Relaxed crystal structures

ScAlTe3 (R3m), relaxed in rev-vdW-DF2:
{"group": "R3m", "cell": {"a": 4.171, "c": 30.56}, "sites": [["Al", "3a", 0, 0, 0.7045], ["Sc", "3a", 0, 0, 0.5119], ["Te", "3a", 0, 0, -0.0015], ["Te", "3a", 0, 0, 0.7888], ["Te", "3a", 0, 0, 0.2292]]}

YAlTe3 (R3m), relaxed in rev-vdW-DF2:
{"group": "R3m", "cell": {"a": 4.288, "c": 31.084}, "sites": [["Al", "3a", 0, 0, 0.7021], ["Y", "3a", 0, 0, 0.5115], ["Te", "3a", 0, 0, -0.0013], ["Te", "3a", 0, 0, 0.7849], ["Te", "3a", 0, 0, 0.2322]]}

YAlTe3 (I-4m2), relaxed in rev-vdW-DF2:
{"group": "I-4m2", "cell": {"a": 4.259, "c": 18.467}, "sites": [["Al", "2a", 0, 0, 0], ["Y", "2c", 0, 0.5, 0.25], ["Te", "2d", 0, 0.5, 0.75], ["Te", "4f", 0, 0.5, 0.0846]]}

GaAlTe3 (Cm), relaxed in rev-vdW-DF2:
{"group": "Cm", "cell": {"a": 13.974, "b": 4.186, "c": 6.026, "beta": 115.53}, "sites": [["Al", "2a", 0.339, 0, 0.339], ["Ga", "2a", 0.6602, 0, 0.6617], ["Te", "2a", 0.4995, 0, 0.2339], ["Te", "2a", 0.8455, 0, 0.6267], ["Te", "2a", 0.1539, 0, 0.9392]]}

LaYTe3 (R3m), relaxed in rev-vdW-DF2:
{"group": "R3m", "cell": {"a": 4.483, "c": 31.531}, "sites": [["La", "3a", 0, 0, 0], ["Y", "3a", 0, 0, 0.205], ["Te", "3a", 0, 0, 0.387], ["Te", "3a", 0, 0, 0.5996], ["Te", "3a", 0, 0, 0.8237]]}

LaBTe3 (R32), relaxed in rev-vdW-DF2:
{"group": "R32", "cell": {"a": 6.998, "c": 12.807}, "sites": [["La", "3a", 0, 0, 0], ["B", "3b", 0, 0, 0.5], ["Te", "9e", 0.311, 0, 0.5]]}

LaBiTe3 (R3m), relaxed in rev-vdW-DF2:
{"group": "R3m", "cell": {"a": 4.498, "c": 31.359}, "sites": [["Bi", "3a", 0, 0, 0], ["La", "3a", 0, 0, 0.2001], ["Te", "3a", 0, 0, 0.3861], ["Te", "3a", 0, 0, 0.5983], ["Te", "3a", 0, 0, 0.8113]]}

YBiTe3 (P3m1), relaxed in rev-vdW-DF2:
{"group": "P3m1", "cell": {"a": 4.36, "c": 10.583}, "sites": [["Te", "1a", 0, 0, 0], ["Y", "1b", "1/3", "2/3", 0.1537], ["Te", "1c", "2/3", "1/3", 0.3358], ["Bi", "1a", 0, 0, 0.542], ["Te", "1b", "1/3", "2/3", 0.7044]]}
